Relaxed structures: amorphous SiO2/HfO2 with an oxide layer of 75% Ti and 25% Po

Each slab has the added oxide between SiO2 below and HfO2 above. Learned potentials melted, quenched and relaxed it. DFT then relaxed only its middle, for up to 12 steps.

A slab (Hf24O112Po2Si24Ti6), relaxed in r2SCAN:
168
Lattice="10.5 0 0 0 10.5 0 0 0 29" pbc="T T F"
O 4.412 6.795 5.221
O 7.144 5.593 5.322
O 6.762 8.245 5.361
O 9.366 8.758 5.369
O 7.743 0.365 5.555
O 1.712 7.989 5.551
Si 6.051 6.814 5.736
O 9.973 4.476 5.804
O 1.966 5.513 5.757
Si 2.872 6.86 5.942
Si 7.913 9.271 5.95
O 7.751 3.126 6.1
Si 8.308 4.665 6.126
O 5.55 1.588 6.231
Si 0.274 8.526 6.189
Si 7.18 1.645 6.43
Si 0.908 4.649 6.663
O 0.64 10.018 6.68
O 3.124 0.401 6.782
O 1.903 3.441 7.186
Si 4.538 0.977 7.349
O 5.881 6.712 7.348
O 10.245 7.582 7.389
O 8.402 5.485 7.523
O 3.268 7.054 7.519
O 7.734 9.245 7.598
Si 1.796 0.036 7.651
O 4.245 4.676 7.724
O 7.498 1.3 8.008
O 0.429 5.288 8.095
Si 4.544 6.226 8.106
Si 3.195 3.532 8.198
Si 9.655 6.299 8.174
O 5.365 10.351 8.199
O 4.045 2.17 8.307
O 1.057 1.199 8.546
Si 6.973 10.341 8.557
O 2.264 9.379 8.697
O 2.813 4.082 9.643
O 4.759 6.499 9.677
O 9.238 6.567 9.691
O 10.207 9.193 9.849
O 7.527 10.024 10.034
Si 0.664 1.407 10.11
Si 1.351 9.276 10.092
O 9.561 1.156 10.283
Si 9.062 10.128 10.56
O 0.963 2.793 10.813
O 8.214 4.327 10.828
O 1.501 0.219 10.855
Si 8.417 5.922 10.935
Si 2.077 3.937 11.038
O 7.044 6.75 11.059
Si 5.423 6.859 11.117
O 1.732 8.136 11.17
O 1.261 5.286 11.389
O 5.042 8.392 11.508
O 5.727 2.901 11.814
O 3.124 3.614 12.208
O 4.868 5.809 12.225
O 9.392 6.241 12.241
O 8.993 9.913 12.168
Po 7.679 2.929 12.327
Si 0.325 5.588 12.655
Ti 4.761 4.087 12.841
Si 1.715 8.239 12.805
Si 4.722 8.975 13.005
O 10.24 1.508 13.104
O 4.755 0.08 13.181
O 3.185 8.466 13.343
O 0.772 9.441 13.331
Si 9.991 10.418 13.347
O 10.44 4.151 13.351
O 7.142 4.435 13.483
O 1.093 6.83 13.472
Si 0.238 2.709 14.118
O 5.697 8.252 14.059
O 7.147 1.587 14.244
O 1.763 2.469 14.441
O 4.688 3.39 14.562
Hf 5.179 1.2 14.781
O 9.356 10.316 14.837
O 2.332 4.983 15.028
Po 8.214 5.858 14.99
O 9.792 2.591 15.434
O 6.093 5.998 15.652
Ti 2.769 3.295 15.772
O 10.186 5.442 15.792
Ti 1.703 6.464 15.792
O 3.299 7.341 16.018
Hf 5.203 7.907 15.968
O 5.076 10.069 16.024
Hf 8.067 1.542 16.121
O 3.655 1.669 16.074
O 8.233 7.754 16.07
O 7.966 4.265 16.233
O 0.4 7.907 16.23
Ti 9.441 9.07 16.231
O 6.202 2.148 16.593
Hf 5.883 4.239 16.712
O 1.489 3.23 17.137
O 3.909 4.365 17.146
O 8.028 10.231 17.07
Hf 9.985 3.922 17.275
O 1.488 5.925 17.632
O 1.896 0.596 17.721
Hf 4.088 0.461 17.755
O 8.655 2.416 17.84
O 5.829 8.154 17.842
O 10.228 9.355 18.011
O 6.298 5.17 18.341
Hf 10.426 7.219 18.335
O 9.342 5.444 18.47
Ti 2.992 5.226 18.566
O 3.18 9.309 18.665
O 3.835 1.996 18.884
Hf 7.497 9.448 18.898
Ti 1.347 9.754 18.912
Hf 1.883 2.268 19.043
O 5.615 10.24 19.144
O 0.01 3.142 19.229
O 8.617 7.704 19.156
O 3.771 6.625 19.265
Hf 7.63 5.854 19.566
Hf 4.705 8.339 19.568
O 1.096 7.896 19.709
O 2.343 4.143 19.803
O 8.175 0.472 19.902
Hf 8.813 2.352 19.965
O 1.137 0.616 20.09
O 7.661 3.927 20.218
O 6.448 7.514 20.175
O 4.973 2.234 21.733
O 10.227 2.233 21.709
O 4.972 5.733 21.732
O 10.226 5.732 21.709
O 4.972 9.233 21.733
O 10.225 9.232 21.709
O 2.255 2.226 21.918
O 7.5 2.236 21.916
O 2.254 5.728 21.915
O 7.499 5.733 21.917
O 2.255 9.229 21.918
O 7.497 9.234 21.919
Hf 1.14 0.478 22.197
Hf 6.385 0.484 22.214
Hf 1.14 3.977 22.194
Hf 6.385 3.983 22.215
Hf 1.14 7.479 22.194
Hf 6.385 7.482 22.214
Hf 3.72 2.227 23.316
Hf 8.977 2.232 23.296
Hf 3.719 5.728 23.314
Hf 8.977 5.731 23.296
Hf 3.72 9.227 23.316
Hf 8.976 9.232 23.296
O 2.572 0.477 23.737
O 5.015 0.481 23.688
O 7.829 0.485 23.731
O 10.268 0.482 23.664
O 2.572 3.978 23.732
O 5.016 3.981 23.69
O 7.831 3.984 23.732
O 10.271 3.979 23.665
O 2.572 7.477 23.732
O 5.016 7.479 23.689
O 7.83 7.482 23.731
O 10.269 7.483 23.663

A slab (Hf24O112Po2Si24Ti6), relaxed in r2SCAN:
168
Lattice="10.5 0 0 0 10.5 0 0 0 29" pbc="T T F"
O 4.008 6.889 5.283
O 0.987 2.714 5.421
O 1.86 5.415 5.409
O 1.375 8.033 5.467
O 0.278 0.039 5.613
O 5.607 4.732 5.653
O 6.736 7.254 5.668
O 9.162 8.438 5.821
Si 2.464 6.873 5.879
O 5.872 1.86 6.004
Si 0.933 4.253 6.042
Si 5.41 6.345 5.977
O 9.908 4.815 6.148
Si 0.179 8.973 6.12
Si 1.073 1.298 6.272
O 6.916 9.828 6.266
O 2.594 0.757 6.494
Si 6.163 3.413 6.47
O 7.766 3.491 6.489
Si 7.649 8.38 6.458
Si 6.219 0.589 7.001
Si 8.824 4.387 7.288
O 2.664 7.051 7.499
O 1.383 4.031 7.572
O 5.21 6.527 7.575
O 4.829 0.07 7.697
O 0.377 8.959 7.718
O 0.527 1.597 7.802
Si 3.307 0.58 7.949
O 5.564 3.476 7.971
O 8.032 5.595 7.968
O 7.292 1.156 8.113
O 7.77 8.082 8.069
Si 3.836 6.4 8.426
O 9.531 3.603 8.529
O 3.46 4.846 8.549
O 3.392 2.081 8.571
Si 0.557 3.048 8.551
Si 4.21 3.451 8.835
O 2.446 10.055 8.911
Si 7.851 6.794 9.036
Si 1.013 9.38 9.148
Si 6.98 1.481 9.688
O 3.984 7.05 9.877
O 5.381 1.16 9.956
O 1.31 3.015 9.999
O 9.129 6.897 9.983
O 1.006 8.019 10.041
O 6.582 6.655 10.062
O 0.288 10.465 10.113
O 7.585 2.749 10.397
O 5.502 9.035 10.437
O 4.104 3.477 10.463
Si 5.317 7.468 10.684
Si 10.217 7.577 10.945
O 7.293 0.341 11.011
Si 2.549 3.372 11.027
Si 5.648 10.489 11.066
O 2.271 4.88 11.501
O 9.627 8.878 11.723
Si 10.466 10.301 11.712
O 0.171 6.449 11.983
O 9.72 1.169 12.082
O 2.698 2.28 12.233
O 5.151 7.164 12.267
O 4.883 0.181 12.44
Hf 8.009 2.008 12.356
Si 1.563 5.873 12.538
O 5.784 2.543 12.839
O 1.157 10.124 12.812
O 8.161 3.914 12.903
O 2.546 7.127 12.854
Po 6.237 4.484 13.126
Ti 3.983 1.592 13.323
Si 4.033 7.07 13.498
O 1.222 5.011 13.843
O 4.273 5.555 14.051
O 7.924 1.26 14.238
O 3.241 0.409 14.525
O 4.224 8.177 14.633
O 4.02 2.873 14.725
Ti 1.09 10.417 14.652
O 9.885 9.731 15.001
O 0.266 1.503 15.079
O 6.423 4.344 15.197
O 8.818 5.51 15.206
Ti 9.114 0.784 15.439
Hf 0.242 5.19 15.497
Po 3.653 4.325 15.934
Si 7.485 5.274 16.04
Hf 4.03 9.652 15.973
O 1.063 6.806 16.069
O 1.621 3.854 16.236
O 1.849 9.649 16.235
O 5.916 10.323 16.33
O 6.783 6.679 16.426
O 8.452 1.038 17.282
O 7.842 4.456 17.42
O 4.671 8.21 17.579
O 3.54 3.162 17.742
O 3.517 0.193 17.752
Ti 6.83 0.178 17.829
O 10.373 5.091 17.766
O 10.2 8.731 17.938
O 5.874 1.854 18.032
Hf 0.904 7.027 18.023
O 0.607 1.659 18.084
O 5.446 5.115 18.063
Ti 6.162 7.158 18.063
O 7.149 8.798 18.171
Hf 1.408 10.229 18.241
Hf 1.409 3.563 18.331
Ti 6.482 3.486 18.445
O 2.343 5.563 18.479
O 2.181 8.338 18.774
O 7.776 6.706 19.236
Hf 3.964 1.615 19.307
Hf 9.346 1.554 19.329
Hf 9.034 5.107 19.332
Hf 8.84 8.687 19.398
Hf 3.968 8.949 19.408
O 7.924 3.26 19.548
Hf 3.951 4.979 19.454
O 7.972 0.095 19.557
O 10.415 3.47 19.817
O 10.304 6.818 19.805
O 4.929 6.974 19.804
O 10.443 10.369 19.847
O 5.278 10.468 19.792
O 2.616 0.117 19.889
O 2.649 3.288 19.898
O 5.248 3.382 19.916
O 4.043 1.658 21.511
O 9.293 1.662 21.499
O 4.043 5.157 21.511
O 9.297 5.163 21.496
O 4.039 8.665 21.511
O 9.293 8.672 21.497
O 1.325 1.663 21.702
O 6.571 1.66 21.705
O 1.325 5.16 21.698
O 6.571 5.163 21.697
O 1.322 8.664 21.704
O 6.569 8.663 21.698
Hf 0.21 3.41 21.982
Hf 5.457 3.41 21.991
Hf 0.212 6.912 21.98
Hf 5.456 6.912 21.991
Hf 0.208 10.414 21.984
Hf 5.454 10.411 21.994
Hf 2.794 1.659 23.097
Hf 8.048 1.66 23.087
Hf 2.793 5.157 23.095
Hf 8.047 5.163 23.081
Hf 2.792 8.661 23.097
Hf 8.046 8.663 23.083
O 9.344 6.915 23.449
O 1.646 3.412 23.518
O 4.091 3.407 23.467
O 6.901 3.415 23.512
O 9.341 3.413 23.452
O 1.649 6.909 23.512
O 4.091 6.91 23.467
O 6.902 6.913 23.511
O 1.647 10.412 23.518
O 4.09 10.41 23.472
O 6.901 10.409 23.516
O 9.342 10.414 23.46

A slab (Hf24O112Po2Si24Ti6), relaxed in r2SCAN:
168
Lattice="10.5 0 0 0 10.5 0 0 0 29" pbc="T T F"
O 7.545 0.778 5.156
O 10.329 0.141 5.272
O 1.851 8.677 5.384
O 4.796 1.503 5.5
O 2.401 5.958 5.602
O 2.276 0.732 5.65
O 6.737 3.185 5.668
Si 8.825 0.057 5.885
Si 6.364 1.635 5.913
O 4.416 7.71 5.885
O 8.548 8.969 5.88
Si 2.773 7.508 6.038
Si 1.202 10.078 5.978
O 6.147 5.694 6.08
O 2.776 3.269 6.16
Si 3.366 1.736 6.267
O 0.393 4.509 6.616
Si 2.027 4.667 6.57
Si 6.69 4.343 6.781
O 9.346 6.672 6.821
Si 5.548 6.995 6.842
Si 8.456 7.984 7.146
O 8.212 4.478 7.323
O 8.913 0.657 7.417
Si 9.656 5.201 7.432
O 6.854 7.806 7.354
O 6.475 1.238 7.496
O 2.497 7.604 7.637
O 0.888 9.844 7.568
O 3.584 1.217 7.783
O 5.593 3.934 7.923
O 2.55 5.073 8.058
O 4.798 6.534 8.202
O 9.142 8.653 8.45
Si 7.773 1.135 8.479
Si 3.217 6.475 8.548
Si 0.05 9.358 8.87
O 10.115 5.268 8.979
Si 4.21 0.851 9.214
O 4.979 9.933 9.3
O 8.066 2.398 9.533
Si 5.286 3.688 9.539
O 7.426 10.436 9.531
O 10.245 0.209 9.658
O 5.187 2.067 9.739
O 0.917 8.448 9.864
O 2.874 6.723 10.076
O 2.93 0.598 10.171
O 3.874 4.157 10.187
Si 6.232 9.674 10.333
O 1.288 3.875 10.437
O 6.397 4.564 10.37
Si 0.081 4.911 10.465
O 6.441 8.054 10.458
Po 7.487 6.314 10.649
Si 1.634 7.409 10.862
Si 8.532 2.817 11.116
O 9.154 4.384 11.073
Si 10.12 0.434 11.243
O 0.452 6.323 11.156
O 9.905 2.009 11.349
Si 2.697 3.869 11.275
Si 2.536 0.834 11.7
O 8.965 9.928 11.756
O 5.877 10.251 11.808
O 1.058 0.243 11.961
O 2.8 2.395 11.957
O 2.355 8.072 12.119
O 2.558 4.966 12.429
O 7.784 2.672 12.514
O 7.468 6.299 12.564
O 3.324 10.449 12.841
Si 2.774 8.958 13.395
Si 8.768 9.664 13.387
O 9.391 8.202 13.51
Ti 5.513 9.94 13.654
O 0.176 5.792 13.838
O 9.28 0.606 13.893
Ti 1.619 4.737 14.041
O 7.247 9.429 14
O 0.377 3.259 14.139
Hf 8.877 6.393 14.123
O 4.208 8.594 14.149
Hf 8.911 2.5 14.38
O 1.53 8.971 14.372
O 3.03 3.326 14.476
O 8.205 4.473 14.704
O 5.212 0.363 15.143
Po 1.631 1.708 15.18
O 5.383 5.06 15.27
O 2.393 5.489 15.548
O 7.404 2.339 15.744
O 9.606 9.385 15.817
Ti 3.882 4.153 15.92
Ti 6.827 4.205 15.974
O 8.369 6.861 16.007
Ti 0.811 8.955 16.095
O 10.217 1.783 16.161
O 2.44 10.4 16.259
O 0.442 7.181 16.45
Ti 4.244 9.243 16.371
O 5.892 8.557 16.504
O 5.275 3.115 16.684
Hf 7.899 8.759 16.714
O 2.57 2.492 16.775
O 3.029 8.003 17.022
Hf 6.075 1.316 17.154
O 7.787 0.212 17.395
Hf 2.043 6.277 17.488
O 7.687 4.829 17.565
O 4.553 0.03 17.713
O 0.442 4.816 17.674
O 3.646 5 17.683
Hf 9.42 6.223 17.808
O 0.597 9.997 17.778
Hf 9.622 1.014 18.093
Hf 2.57 0.794 18.265
O 8.794 8.049 18.335
O 0.928 1.945 18.783
O 6.474 2.274 18.82
O 0.782 7.111 18.92
O 9.109 2.677 19.069
O 3.696 2.108 19.174
Hf 0.391 3.76 19.402
Hf 7.465 3.863 19.411
Hf 3.996 3.966 19.42
Hf 0.401 8.974 19.521
O 9.23 5.143 19.756
O 2.097 10.087 19.849
O 9.468 10.387 19.805
O 2.184 4.77 19.865
O 5.743 4.86 19.887
O 0.465 9.032 21.548
O 3.974 9.031 21.548
O 7.484 9.033 21.548
O 0.472 3.781 21.555
O 3.973 3.781 21.553
O 7.476 3.783 21.551
O 0.472 1.06 21.742
O 3.974 1.056 21.744
O 7.475 1.059 21.739
O 0.471 6.307 21.744
O 3.972 6.306 21.745
O 7.473 6.309 21.74
Hf 2.22 5.192 22.038
Hf 5.723 5.192 22.035
Hf 9.221 5.19 22.035
Hf 2.221 10.445 22.031
Hf 5.726 10.444 22.029
Hf 9.223 10.44 22.033
Hf 0.472 2.525 23.137
Hf 3.974 2.528 23.134
Hf 7.475 2.526 23.133
Hf 0.47 7.779 23.132
Hf 3.973 7.778 23.131
Hf 7.475 7.778 23.131
O 2.223 3.821 23.51
O 5.725 3.82 23.506
O 9.219 3.818 23.509
O 2.219 9.072 23.499
O 5.726 9.071 23.499
O 9.224 9.07 23.511
O 2.223 1.379 23.558
O 5.724 1.379 23.558
O 9.223 1.375 23.56
O 2.221 6.632 23.56
O 5.723 6.631 23.558
O 9.22 6.627 23.56

A slab (Hf24O112Po2Si24Ti6), relaxed in r2SCAN:
168
Lattice="10.5 0 0 0 10.5 0 0 0 29" pbc="T T F"
O 3.939 5.173 5.348
O 6.318 6.711 5.325
O 8.316 8.392 5.504
O 9.181 1.003 5.645
O 1.421 1.264 5.579
O 1.202 4.577 5.643
O 3.978 0.631 5.78
O 8.992 4.563 5.842
O 5.67 9.144 5.812
O 0.269 9.429 5.78
O 10.44 6.802 5.851
O 6.534 1.057 6.004
Si 5.37 5.598 6.017
Si 6.825 8.054 6.086
Si 0.126 0.5 6.162
O 6.305 4.277 6.173
Si 2.709 4.539 6.236
Si 9.786 8.22 6.21
Si 10.389 5.257 6.324
Si 2.78 1.459 6.448
Si 5.329 0.082 6.454
O 3.137 3.019 6.533
Si 7.97 1.132 6.727
Si 7.769 4.099 6.831
O 8.038 2.604 7.362
O 4.993 6.322 7.417
O 2.613 5.385 7.62
O 7.034 8.044 7.715
O 0.086 0.824 7.775
O 9.595 8.329 7.825
O 8.042 10.459 7.838
O 2.591 0.856 7.949
O 10.423 5.112 7.959
O 5.168 0.045 8.077
O 7.86 4.992 8.181
Si 8.206 8.943 8.404
Si 3.793 6.082 8.46
Si 1.27 0.757 8.876
Si 9.235 4.966 9.051
O 3.341 7.435 9.174
O 4.419 5.042 9.54
Si 5.059 0.262 9.711
O 0.951 1.994 9.849
O 1.297 9.908 9.753
O 9.393 3.615 9.874
O 8.255 8.905 9.987
O 4.179 1.56 10.245
O 9.16 6.115 10.191
O 6.526 0.603 10.292
O 4.519 9.382 10.423
Si 10.106 2.415 10.638
O 9.021 1.233 10.688
Si 3.731 7.972 10.661
Si 5.146 5.305 10.96
O 6.742 5.523 10.985
Si 1.322 9.459 11.316
Si 7.608 0.944 11.441
O 4.532 6.765 11.433
O 2.33 8.185 11.449
Si 8.178 6.004 11.501
Si 8.712 8.891 11.532
Si 4.053 2.483 11.597
O 2.564 3.087 11.735
O 4.962 3.864 11.706
O 10.326 8.948 11.743
O 0.012 2.808 12.147
O 8.169 7.502 12.149
O 1.922 0.122 12.239
O 7.943 10.089 12.29
O 7.15 2.121 12.434
O 8.802 5.116 12.694
O 4.474 1.619 12.921
Si 1.418 3.156 12.852
O 1.295 4.609 13.577
Po 10.372 6.157 13.705
Ti 5.986 2.394 13.874
Ti 2.454 0.305 14.044
O 1.746 2.139 14.083
O 3.681 9.203 14.231
O 4.974 3.697 14.682
O 6.166 8.626 14.676
O 1.166 9.947 14.766
O 6.287 0.889 14.93
O 4.144 6.356 14.875
O 9.057 7.622 14.885
O 7.456 3.129 15.041
O 1.206 7.204 15.162
O 9.798 5.12 15.347
Ti 5.023 9.977 15.258
Ti 7.272 7.477 15.466
O 3.515 0.715 15.668
O 6.824 5.644 15.695
Hf 3.04 7.777 15.701
O 9.215 10.297 15.715
Ti 4.753 5.003 15.872
Hf 10.443 8.794 15.924
Hf 8.134 1.349 15.979
Po 1.189 3.321 16.093
Ti 8.316 4.375 16.117
O 9.471 2.823 16.487
O 3.013 4.367 16.523
O 4.499 9.2 16.881
O 7.173 8.102 17.101
O 1.742 8.938 17.191
O 1.546 1.776 17.428
O 3.657 6.88 17.387
Hf 3.041 0.159 17.705
O 7.358 1.159 17.667
O 0.896 4.531 17.742
O 9.805 8.214 17.737
O 5.114 4.707 17.847
O 8.246 4.835 18.002
O 4.452 1.401 18.303
Hf 2.848 5.261 18.484
Hf 4.896 8.093 18.829
Hf 8.013 8.351 18.938
Hf 10.081 5.074 19.106
O 1.251 6.526 19.14
O 1.447 0.04 19.221
Hf 6.135 1.172 19.2
Hf 6.436 4.867 19.239
Hf 0.649 8.609 19.173
O 6.45 9.613 19.248
O 6.556 6.916 19.345
O 3.754 9.585 19.444
Hf 1.107 2.017 19.477
O 9.9 3.098 19.609
O 2.604 3.333 19.563
O 6.729 3.006 19.72
O 3.955 6.474 19.724
O 9.137 6.731 19.715
O 9.349 9.736 19.669
O 0.009 1.321 21.26
O 5.26 1.321 21.262
O 0.01 4.83 21.258
O 5.26 4.826 21.262
O 0.011 8.328 21.259
O 5.26 8.327 21.262
O 2.732 1.331 21.456
O 7.982 1.332 21.456
O 2.733 4.83 21.457
O 7.981 4.83 21.454
O 2.732 8.329 21.455
O 7.984 8.329 21.455
Hf 3.847 3.081 21.748
Hf 9.095 3.082 21.745
Hf 3.848 6.581 21.745
Hf 9.098 6.58 21.743
Hf 3.848 10.08 21.745
Hf 9.098 10.08 21.743
Hf 1.262 1.327 22.844
Hf 6.512 1.328 22.846
Hf 1.261 4.829 22.844
Hf 6.513 4.829 22.846
Hf 1.262 8.329 22.844
Hf 6.514 8.328 22.846
O 5.219 3.079 23.22
O 10.469 3.081 23.214
O 5.219 6.583 23.218
O 10.468 6.581 23.216
O 5.22 10.081 23.218
O 10.469 10.08 23.216
O 2.41 3.079 23.272
O 7.66 3.081 23.272
O 2.41 6.579 23.27
O 7.661 6.578 23.27
O 2.409 10.079 23.269
O 7.66 10.079 23.268

A slab (Hf24O112Po2Si24Ti6), relaxed in r2SCAN:
168
Lattice="10.5 0 0 0 10.5 0 0 0 29" pbc="T T F"
O 1.486 5.811 5.2
O 1.448 0.438 5.494
O 2.027 2.975 5.456
O 0.643 8.482 5.557
O 9.312 0.175 5.875
O 3.98 1.221 5.872
Si 1.259 4.335 5.914
O 6.756 0.891 6.037
O 10.128 4.132 5.953
Si 1.515 7.2 6.109
O 5.111 9.277 6.118
Si 0.287 9.986 6.116
Si 2.407 1.551 6.19
O 3.102 7.544 6.323
Si 5.26 0.381 6.442
Si 8.188 0.898 6.849
Si 4.492 8.036 7.001
O 7.865 5.227 7.13
O 8.543 2.497 7.176
Si 9.067 4.085 7.209
O 5.612 6.841 7.197
O 1.867 4.511 7.417
O 0.76 6.857 7.516
O 0.387 9.993 7.739
O 2.063 1.444 7.82
O 5.217 0.581 8.043
Si 6.961 6.324 7.995
O 8.077 10.421 8.194
Si 0.943 5.465 8.337
O 7.754 7.709 8.428
O 10.018 4.666 8.46
O 4.125 8.691 8.458
Si 0.948 0.635 8.741
Si 7.747 9.171 9.149
Si 4.861 9.972 9.151
O 6.553 5.864 9.524
O 10.292 1.221 9.679
O 6.266 9.382 9.745
O 1.791 10.087 9.691
O 1.511 5.457 9.818
O 8.856 9.43 10.314
O 4.163 0.199 10.396
O 0.717 7.702 10.677
Si 9.658 0.237 10.869
Si 1.4 9.143 10.924
Si 6.085 6.098 11.077
Si 1.185 6.226 11.191
O 4.889 7.209 11.234
O 5.582 4.637 11.497
O 8.806 1.241 11.748
O 5.629 1.766 11.845
O 2.736 8.789 11.775
O 0.365 10.077 11.773
Si 4.413 0.708 11.912
O 2.592 6.249 11.973
O 0.136 5.566 12.219
O 7.159 6.554 12.245
Si 3.623 7.454 12.2
O 3.067 1.392 12.6
Ti 5.915 3.333 12.701
O 4.653 9.995 12.971
Ti 8.217 1.253 13.449
O 7.419 2.854 13.559
O 1.827 4.155 13.649
O 7.36 10.141 13.644
Si 0.529 5.15 13.765
O 3.866 7.588 13.789
O 4.618 3.438 13.929
Si 7.236 6.54 13.887
Po 2.806 10.091 14.051
Ti 2.813 2.771 14.22
O 9.891 4.136 14.332
O 8.699 7.013 14.349
O 6.465 5.267 14.509
O 6.335 7.809 14.625
O 9.432 1.028 14.724
O 0.736 6.489 14.697
O 1.553 1.299 14.757
Si 7.079 9.273 14.951
O 3.936 0.973 15.081
O 0.373 9.254 15.486
Ti 4.47 7.614 15.561
Ti 10.021 7.648 15.591
O 5.848 9.917 15.787
Ti 0.224 0.749 15.942
O 3.192 3.386 15.851
Si 9.571 3.824 15.897
Hf 5.276 4.208 15.908
O 3.279 8.984 15.893
O 4.005 5.96 16.02
O 8.305 9.073 15.953
Si 5.092 0.79 16.203
O 8.185 3.054 16.191
O 5.702 2.255 16.337
O 9.508 5.353 16.524
O 0.101 2.673 16.563
O 6.567 4.796 17.431
O 1.656 0.433 17.561
O 9.581 0.472 17.639
O 9.669 7.678 17.601
O 4.407 0.405 17.658
O 1.835 7.604 17.782
O 4.407 7.719 17.754
O 7.059 0.51 17.859
Po 2.797 2.557 17.903
O 4.251 4.198 17.907
O 1.709 4.353 17.853
O 7.084 7.603 17.851
Hf 8.278 2.185 18.001
Hf 8.246 5.9 18.055
Hf 2.985 5.961 18.146
Hf 2.938 9.316 18.074
Hf 8.179 9.313 18.081
O 8.981 4.035 18.592
Hf 0.34 0.571 19.326
O 6.701 2.488 19.315
Hf 5.694 4.235 19.344
Hf 0.403 7.645 19.327
Hf 5.637 0.631 19.374
Hf 0.297 4.235 19.387
Hf 5.695 7.628 19.375
O 1.358 2.403 19.471
O 1.529 9.377 19.592
O 6.748 9.363 19.647
O 4.184 2.286 19.736
O 1.513 5.938 19.658
O 6.805 5.876 19.72
O 9.499 6.09 19.749
O 9.468 9.333 19.724
O 9.383 1.989 19.79
O 4.22 5.953 19.766
O 4.195 9.41 19.752
O 0.092 0.623 21.446
O 0.094 4.12 21.449
O 0.096 7.617 21.45
O 5.345 0.613 21.457
O 5.349 4.115 21.455
O 5.349 7.608 21.46
O 2.818 0.608 21.642
O 8.065 0.623 21.649
O 2.819 4.108 21.643
O 2.823 7.607 21.648
O 8.067 4.125 21.654
O 8.067 7.62 21.653
Hf 3.935 2.36 21.935
Hf 9.18 2.372 21.934
Hf 3.937 5.856 21.938
Hf 9.182 5.871 21.938
Hf 3.935 9.359 21.94
Hf 9.18 9.372 21.933
Hf 1.345 0.611 23.029
Hf 6.596 0.618 23.043
Hf 1.346 4.108 23.033
Hf 6.596 4.118 23.045
Hf 1.347 7.609 23.034
Hf 6.598 7.615 23.047
O 0.053 2.368 23.406
O 5.302 2.367 23.412
O 0.05 5.866 23.411
O 5.299 5.86 23.42
O 0.049 9.372 23.404
O 5.299 9.365 23.419
O 2.494 2.357 23.456
O 7.745 2.369 23.465
O 2.491 5.855 23.457
O 7.744 5.872 23.471
O 2.49 9.358 23.457
O 7.742 9.369 23.462
